Relaxed crystal structures

PuMg2Si2 (I4/mmm), relaxed in PBE:
{"group": "I4/mmm", "cell": {"a": 4.197, "c": 11.533}, "sites": [["Pu", "2a", 0, 0, 0], ["Mg", "4d", 0, 0.5, 0.25], ["Si", "4e", 0, 0, 0.3982]]}

PuZr2Si2Te2 (I4/mmm), relaxed in PBE:
{"group": "I4/mmm", "cell": {"a": 3.685, "c": 22.629}, "sites": [["Pu", "2a", 0, 0, 0], ["Zr", "4e", 0, 0, 0.1575], ["Si", "4d", 0, 0.5, 0.25], ["Te", "4e", 0, 0, 0.409]]}

PuZr2Si2Sb2 (I4/mmm), relaxed in PBE:
{"group": "I4/mmm", "cell": {"a": 3.663, "c": 22.808}, "sites": [["Pu", "2a", 0, 0, 0], ["Zr", "4e", 0, 0, 0.1569], ["Si", "4d", 0, 0.5, 0.25], ["Sb", "4e", 0, 0, 0.4103]]}

PuNb2Si2Sb2 (I4/mmm), relaxed in PBE:
{"group": "I4/mmm", "cell": {"a": 3.58, "c": 22.037}, "sites": [["Pu", "2a", 0, 0, 0], ["Nb", "4e", 0, 0, 0.1601], ["Si", "4d", 0, 0.5, 0.25], ["Sb", "4e", 0, 0, 0.4036]]}
